Relaxed structures: Fm-3m RbBr(100) on Ibam Ba2ZnAs2(010)

2 cells of RbBr(100) on 1 of Ba2ZnAs2(010), with [010] along [001]; the film is strained by +0.4% and −4.6% in the plane and +0.5% along its normal. The learned potential PET-MAD placed the film on the substrate, for up to three pairs of terminations. DFT then relaxed up to 6 Å on each side of the interface, with the rest of the substrate held and the rest of the film rigid, and the same atoms of each slab alone.

The interface (16 As, 16 Ba, 12 Br, 12 Rb and 8 Zn atoms), relaxed in r2SCAN+rVV10:
64
Lattice="6.543 0 0 0 6.8807 0 0 0 57.6" pbc="T T F"
Ba 3.272 1.462 6.632
Ba 6.541 5.43 6.63
As 0 2.061 7.081
As 3.267 4.833 7.08
Zn 1.639 3.448 8.526
Zn 4.907 3.45 8.527
As 3.272 2.05 9.912
As 0 4.838 9.913
Ba 0 1.338 10.369
Ba 3.27 5.554 10.371
Ba 3.272 2.097 13.315
Ba 0 4.784 13.315
As 0 1.385 13.738
As 3.272 5.495 13.738
Zn 1.636 0 15.184
Zn 4.907 0 15.184
As 3.272 1.385 16.629
As 0 5.495 16.629
Ba 0 2.097 17.053
Ba 3.272 4.784 17.053
Ba 3.272 1.343 20.033
Ba 0 5.537 20.033
As 0 2.055 20.456
As 3.272 4.826 20.456
Zn 1.636 3.44 21.902
Zn 4.907 3.44 21.902
As 3.272 2.055 23.348
As 0 4.826 23.348
Ba 0 1.343 23.771
Ba 3.272 5.537 23.771
Ba 3.289 2.09 26.761
Ba 0.018 4.774 26.759
As 0.021 1.366 27.162
As 3.293 5.496 27.162
Zn 1.658 6.869 28.604
Zn 4.928 6.872 28.604
As 3.293 1.387 30.059
As 0.022 5.473 30.058
Ba 3.295 4.833 30.449
Ba 0.024 2.025 30.45
Rb 3.305 1.462 33.689
Rb 0.034 5.386 33.691
Br 0.034 1.949 33.78
Br 3.305 4.899 33.778
Br 3.314 1.603 37.153
Rb 0.042 1.771 37.199
Rb 3.315 5.049 37.198
Br 0.043 5.216 37.154
Br 0.04 1.682 40.613
Rb 3.312 1.682 40.613
Rb 0.04 5.122 40.613
Br 3.312 5.122 40.613
Rb 0.04 1.682 44.059
Br 3.312 1.682 44.059
Br 0.04 5.122 44.059
Rb 3.312 5.122 44.059
Br 0.049 1.687 47.507
Rb 3.32 1.689 47.511
Rb 0.049 5.129 47.511
Br 3.321 5.128 47.507
Rb 0.041 1.685 50.939
Br 3.313 1.687 50.94
Br 0.041 5.127 50.94
Rb 3.313 5.125 50.939

The strained slab of Fm-3m RbBr(100) alone (12 Br and 12 Rb atoms), relaxed in r2SCAN+rVV10:
24
Lattice="6.543 0 0 0 6.8807 0 0 0 30.24" pbc="T T F"
Br 0.038 1.671 6.511
Rb 3.309 1.671 6.511
Rb 0.038 5.111 6.511
Br 3.309 5.111 6.511
Rb 0.038 1.671 9.957
Br 3.309 1.671 9.957
Br 0.038 5.111 9.957
Rb 3.309 5.111 9.957
Br 0.038 1.671 13.402
Rb 3.309 1.671 13.402
Rb 0.038 5.111 13.402
Br 3.309 5.111 13.402
Rb 0.038 1.671 16.848
Br 3.309 1.671 16.848
Br 0.038 5.111 16.848
Rb 3.309 5.111 16.848
Br 0.046 1.676 20.296
Rb 3.317 1.678 20.3
Rb 0.046 5.118 20.3
Br 3.318 5.117 20.296
Rb 0.038 1.674 23.728
Br 3.31 1.675 23.729
Br 0.039 5.116 23.729
Rb 3.31 5.114 23.728
